Relaxed crystal structures

Cs2LiYCl6 (P-3m1), relaxed in r2SCAN+rVV10:
{"group": "P-3m1", "cell": {"a": 7.285, "c": 6.303}, "sites": [["Cs", "2d", "1/3", "2/3", 0.7357], ["Li", "1b", 0, 0, 0.5], ["Y", "1a", 0, 0, 0], ["Cl", "6i", 0.1638, 0.8362, 0.2548]]}

Cs2LiAlCl6 (Fm-3m), relaxed in PBEsol:
{"group": "Fm-3m", "cell": {"a": 9.974}, "sites": [["Cs", "8c", 0.25, 0.25, 0.25], ["Li", "4a", 0, 0, 0], ["Al", "4b", 0.5, 0.5, 0.5], ["Cl", "24e", 0.2649, 0, 0]]}

CsLi2BaCl5 (P4/mmm), relaxed in r2SCAN+rVV10:
{"group": "P4/mmm", "cell": {"a": 4.989, "c": 9.514}, "sites": [["Cs", "1a", 0, 0, 0], ["Ba", "1b", 0, 0, 0.5], ["Li", "2h", 0.5, 0.5, 0.2422], ["Cl", "1c", 0.5, 0.5, 0], ["Cl", "4i", 0, 0.5, 0.3011]]}

CsLi2PbCl5 (P4/mmm), relaxed in r2SCAN+rVV10:
{"group": "P4/mmm", "cell": {"a": 4.9, "c": 9.284}, "sites": [["Cs", "1a", 0, 0, 0], ["Pb", "1b", 0, 0, 0.5], ["Li", "2h", 0.5, 0.5, 0.2499], ["Cl", "1c", 0.5, 0.5, 0], ["Cl", "4i", 0, 0.5, 0.3097]]}
